Relaxed surfaces of Cs3Si2CuTe2S4 (C2/c)

Miller indices refer to the conventional cell with roughly a = 7.5 Å, b = 12.6 Å, c = 18.2 Å, beta = 114.0°. A slab's termination, or an adsorbate's site, needn't be the most stable one. Unless it was free, the lattice is the bulk crystal's, which may come from another functional.

A (221) slab (24 Cs, 8 Cu, 32 S, 16 Si and 16 Te atoms), relaxed in r2SCAN+rVV10 with the first 44 atoms held:
96
Lattice="7.2947 0 0 -3.1564 37.938 0 0 0 29.9102" pbc="T T F"
Si -1.603 30.81 12.455
Cs 0.361 6.128 12.617
Cs -0.634 15.675 12.724
S 2.91 0.708 12.831
Cu -2.339 28.218 12.976
Te 2.391 24.129 13.171
Te 3.027 14.691 13.251
Si 4.551 25.527 13.325
S -0.286 29.411 13.261
Cs 3.412 37.93 13.368
Cs 5.027 9.703 13.758
Si 3.888 22.106 13.801
S 1.43 18.223 13.865
Te -1.882 32.943 13.875
Te -1.247 23.504 13.955
Cu 3.483 19.416 14.15
S 1.391 8.988 14.295
Cs 1.778 31.959 14.402
Cs 3.939 3.568 14.509
Si 2.748 16.824 14.671
S 0.026 12.68 14.797
S 4.348 26.932 14.849
S 0.307 3.349 15.061
S 4.629 17.601 15.113
Si 1.907 13.457 15.239
Cs 0.716 26.713 15.401
Cs -0.28 36.26 15.508
S 3.264 21.293 15.615
Cu 1.172 10.865 15.76
Te 5.902 6.776 15.955
S 3.225 12.058 16.045
Te 3.381 35.276 16.035
Si 0.767 8.174 16.109
Cs -0.372 20.577 16.152
Cs -1.913 30.288 16.542
S 4.941 0.87 16.649
Si 0.104 4.753 16.585
Te 2.264 6.151 16.739
Te 1.629 15.59 16.659
Cu 6.994 2.062 16.934
S 1.745 29.573 17.079
Cs 5.289 14.606 17.186
Cs 4.294 24.153 17.294
Si 3.102 37.409 17.455
Cs 1.372 6.737 8.367
S 5.022 5.733 8.669
Cs 0.355 0.265 9.048
S 3.485 9.368 9.188
S 0.761 37.927 9.591
Si 5.183 10.17 9.978
Te 2.17 3.476 10.2
Cu 4.732 7.6 10.152
Cs 3.041 33.033 10.312
Si 4.328 4.877 10.417
S -0.54 8.894 10.351
Te -0.603 32.028 10.392
Te 5.2 12.415 10.801
Si 3.633 1.483 11.017
S -2.108 35.577 11.132
Te 5.79 2.879 11.208
Cs 1.658 27.407 11.195
Cu -0.035 36.73 11.444
S -2.122 26.356 11.528
Cs 1.538 11.351 11.694
Cs 0.604 20.88 11.836
S 4.032 6.284 11.946
Si -0.78 34.153 11.873
S 3.781 30.052 12.096
S 4.136 20.679 12.305
S 1.084 34.91 12.41
S 0.415 33.309 17.5
S 0.519 9.602 17.605
S 0.874 0.228 17.814
S 0.623 23.997 17.964
Si 2.278 34.066 18.038
Cs 4.051 9.401 18.074
Cs 3.117 18.93 18.216
S 6.777 3.925 18.382
Cu 1.534 31.489 18.466
Cs 2.997 2.874 18.716
Te -1.135 27.402 18.702
S 3.607 32.641 18.778
Si 1.022 28.798 18.893
Te -0.544 17.866 19.109
Si 0.327 25.404 19.493
Te 2.102 36.191 19.519
S 5.195 21.387 19.559
Cs -1.542 35.186 19.598
Te 2.485 26.804 19.71
Cu -0.077 22.681 19.758
Si -0.528 20.11 19.932
S 0.737 30.292 20.319
S 1.17 20.913 20.722
Cs 4.3 30.016 20.862
S -0.367 24.548 21.242
Cs 3.283 23.544 21.543

A (22-3) slab (24 Cs, 8 Cu, 32 S, 16 Si and 16 Te atoms), relaxed in r2SCAN+rVV10 with the first 30 atoms held:
96
Lattice="7.2947 0 0 3.2673 33.4903 0 0 0 30.3345" pbc="T T F"
Si 5.337 4.669 12.683
Cu 2.966 27.234 12.679
Si 4.115 16.246 12.973
Si 3.371 29.475 14.208
Si 6.177 7.562 14.498
Cu 4.521 18.488 14.502
S 4.86 9.142 14.826
Cs 1.424 4.233 14.901
Cs 6.406 26.77 14.946
Cs 3.858 12.58 15.023
S 3.912 16.282 15.046
S 3.374 20.484 14.99
S 2.747 27.662 15.021
Te 9.169 31.405 15.082
Te 5.058 5.318 15.162
Te 6.375 23.014 15.173
S 1.391 0.67 15.314
S 8.059 7.848 15.344
S 7.521 12.05 15.289
Cs 7.575 15.751 15.312
Te 5.531 30.417 15.252
Cs 5.027 1.562 15.388
Cs 2.714 24.099 15.433
S 6.573 19.189 15.508
Cu 6.913 9.844 15.833
Si 5.256 20.77 15.837
Si 4.034 32.347 16.127
Si 7.318 12.085 17.361
Cu 1.172 1.098 17.656
Si 6.096 23.662 17.652
Te 1.209 6.419 7.695
Cs 4.831 5.657 8.623
Si 1.88 8.546 8.581
Cs 7.204 13.423 8.609
Te 5.571 32.674 8.707
S 5.063 1.928 9
S 7.869 10.054 8.993
S 3.467 13.082 9.023
S 3.821 8.97 9.054
Cs 1.194 2.956 9.409
Cu 2.76 10.96 9.741
Si 3.974 0.409 9.872
Si 3.359 13.339 11.081
Te 8.456 22.62 11.171
Cu 4.679 2.353 11.298
Cs 7.185 29.933 11.457
Si 9.238 24.837 11.687
S 3.47 4.324 11.82
Cs 4.78 21.758 11.826
S 8.013 26.446 11.838
S 4.273 0.088 11.895
Te 1.951 15.382 11.859
Te 6.438 6.899 11.984
S 2.736 11.564 12.01
Te 5.566 14.299 12.04
Cs 6.45 10.718 12.085
S 3.915 25.183 12.114
S 3.523 29.42 12.129
Cs 3.821 33.048 12.135
S 4.78 18.066 12.19
Cs 2.747 7.998 12.338
S 6.651 3.079 12.432
Cs 8.499 19.052 12.593
Cs 2.934 9.28 17.741
S 4.782 25.252 17.903
Cs 8.686 20.334 17.996
S 6.653 10.266 18.144
S 7.518 3.149 18.221
Cs 4.983 17.614 18.249
Cs 3.585 28.774 18.2
S 3.883 32.402 18.205
Te 5.867 14.033 18.294
S 8.697 16.768 18.324
Te 4.995 21.432 18.35
S 7.16 28.244 18.439
S 3.42 1.885 18.497
Cs 6.653 6.573 18.508
Te 2.188 12.95 18.476
S 7.964 24.008 18.514
Si 2.195 3.495 18.648
Cs 7.516 31.889 18.877
Cu 6.754 25.979 19.037
Te 2.977 5.712 19.164
Si 8.074 14.993 19.254
Si 7.459 27.923 20.463
Cu 8.673 17.372 20.593
Cs 2.944 25.375 20.926
S 7.966 15.25 21.312
S 3.564 18.278 21.342
S 7.612 19.362 21.281
S 6.37 26.404 21.335
Te 9.13 29.148 21.627
Cs 4.229 14.908 21.725
Cs 6.602 22.674 21.712
Si 2.258 19.786 21.753
Te 2.929 21.913 22.64

A (22-3) slab (36 Cs, 12 Cu, 48 S, 24 Si and 24 Te atoms), relaxed in r2SCAN+rVV10 with the first 30 atoms held:
144
Lattice="7.2947 0 0 3.2673 33.4903 0 0 0 36.6422" pbc="T T F"
Cu 6.913 9.844 15.833
Si 5.256 20.77 15.837
Si 4.034 32.347 16.127
Si 7.318 12.085 17.361
Cu 1.172 1.098 17.656
Si 6.096 23.662 17.652
S 4.779 25.243 17.98
S 7.32 3.094 18.144
Cs 3.058 9.38 18.1
Cs 8.638 20.333 18.055
S 6.694 10.272 18.175
Te 5.821 14.015 18.236
Cs 3.777 28.681 18.176
S 3.831 32.382 18.2
Te 3.027 5.624 18.327
Te 4.977 21.418 18.316
Te 2.183 13.027 18.406
S 7.44 28.15 18.442
S 8.605 16.77 18.467
Cs 4.946 17.662 18.542
S 7.978 23.948 18.498
Cs 7.494 31.852 18.466
Cs 6.661 6.709 18.587
S 3.225 1.799 18.662
Si 1.907 3.38 18.991
Cu 6.831 25.944 18.986
Si 7.981 14.957 19.281
Si 7.237 28.186 20.515
Si 2.748 6.272 20.806
Cu 8.386 17.199 20.81
Te 1.223 6.397 7.664
Cs 7.176 13.341 8.462
Cs 4.84 5.647 8.648
Si 1.861 8.501 8.622
Te 5.566 32.715 8.721
S 3.435 12.996 8.909
S 5.12 1.896 9.069
S 3.791 8.938 9.129
S 7.832 9.989 9.052
Cs 1.216 2.99 9.49
Cu 2.722 10.935 9.774
Si 3.975 0.41 9.921
Si 3.307 13.4 10.943
Te 8.307 22.635 11.007
Cu 4.696 2.339 11.358
Cs 7.037 29.879 11.372
Te 1.931 15.543 11.495
Si 9.028 24.818 11.705
Te 5.535 14.386 11.836
Cs 4.648 21.865 11.776
S 4.231 0.078 11.948
S 3.499 4.314 11.864
Te 6.436 6.902 11.984
S 2.66 11.701 11.996
S 4.799 18.219 11.994
S 7.746 26.384 11.979
Cs 6.36 10.761 12.073
S 3.317 29.365 12.129
Cs 3.767 33.037 12.126
S 3.682 25.221 12.15
Cs 2.728 8.03 12.399
S 6.668 3.067 12.504
Si 5.366 4.675 12.732
Si 4.078 16.377 12.652
Cs 8.439 19.137 12.662
Cu 9.799 27.244 12.806
Si 3.279 29.463 14.202
Cu 4.628 18.559 14.313
Si 6.172 7.562 14.493
S 3.819 16.36 14.734
S 4.859 9.14 14.853
Cs 1.436 4.223 14.975
Cs 3.898 12.742 14.995
S 3.38 20.508 14.978
Cs 7.548 15.697 15.138
Te 6.399 22.981 15.145
S 2.736 27.662 15.108
Te 5.5 30.457 15.103
Te 9.145 31.427 15.103
Te 5.047 5.347 15.185
Cs 6.425 26.843 15.173
S 1.388 0.682 15.325
S 8.049 7.84 15.349
S 7.543 12.045 15.291
Cs 5.037 1.552 15.42
Cs 2.698 24.109 15.468
S 6.52 19.127 15.605
S 1.484 7.915 21.037
Cs 5.305 2.933 21.174
Cs 2.966 25.49 21.222
S 7.249 19.202 21.294
S 6.616 26.36 21.317
S 7.755 14.997 21.351
Cs 1.579 0.199 21.47
Te 1.604 4.061 21.497
Cs 7.75 11.345 21.504
Te 2.956 21.695 21.458
Te 9.421 29.106 21.539
Te 5.771 30.075 21.539
S 8.534 32.871 21.534
Cs 4.105 14.3 21.648
S 4.623 6.534 21.665
Cs 6.567 22.819 21.667
S 3.145 17.902 21.789
S 4.185 10.682 21.908
Si 9.126 19.48 22.149
Cu 3.376 8.483 22.329
Si 7.992 31.07 22.441
Cu 8.766 33.289 23.836
Si 2.638 22.367 23.911
Cs 6.859 7.905 23.98
Si 3.925 10.665 23.99
S 8.63 23.975 24.138
Cs 5.276 19.012 24.243
S 4.322 1.821 24.492
Cs 7.504 27.496 24.516
S 7.954 31.167 24.513
S 3.204 8.823 24.648
S 5.344 15.341 24.646
Cs 1.643 16.281 24.569
S 0.258 0.658 24.663
Te 8.862 20.14 24.658
S 3.772 26.964 24.694
Te 2.469 12.656 24.806
S 4.505 22.728 24.778
Si 6.27 2.224 24.937
Cs 3.355 5.177 24.867
Te 6.073 11.499 25.147
Cu 3.307 24.703 25.284
Cs 4.234 30.653 25.27
Te 6.992 4.407 25.635
Si 4.696 13.642 25.699
Si 4.028 26.632 26.721
Cu 5.282 16.107 26.868
Cs 6.788 24.052 27.152
S 4.212 18.104 27.514
S 7.466 17.053 27.59
S 2.883 25.146 27.573
S 4.568 14.046 27.733
Te 5.705 27.817 27.921
Si 6.143 18.541 28.02
Cs 3.164 21.395 27.994
Cs 8.122 13.701 28.181
Te 6.78 20.645 28.978
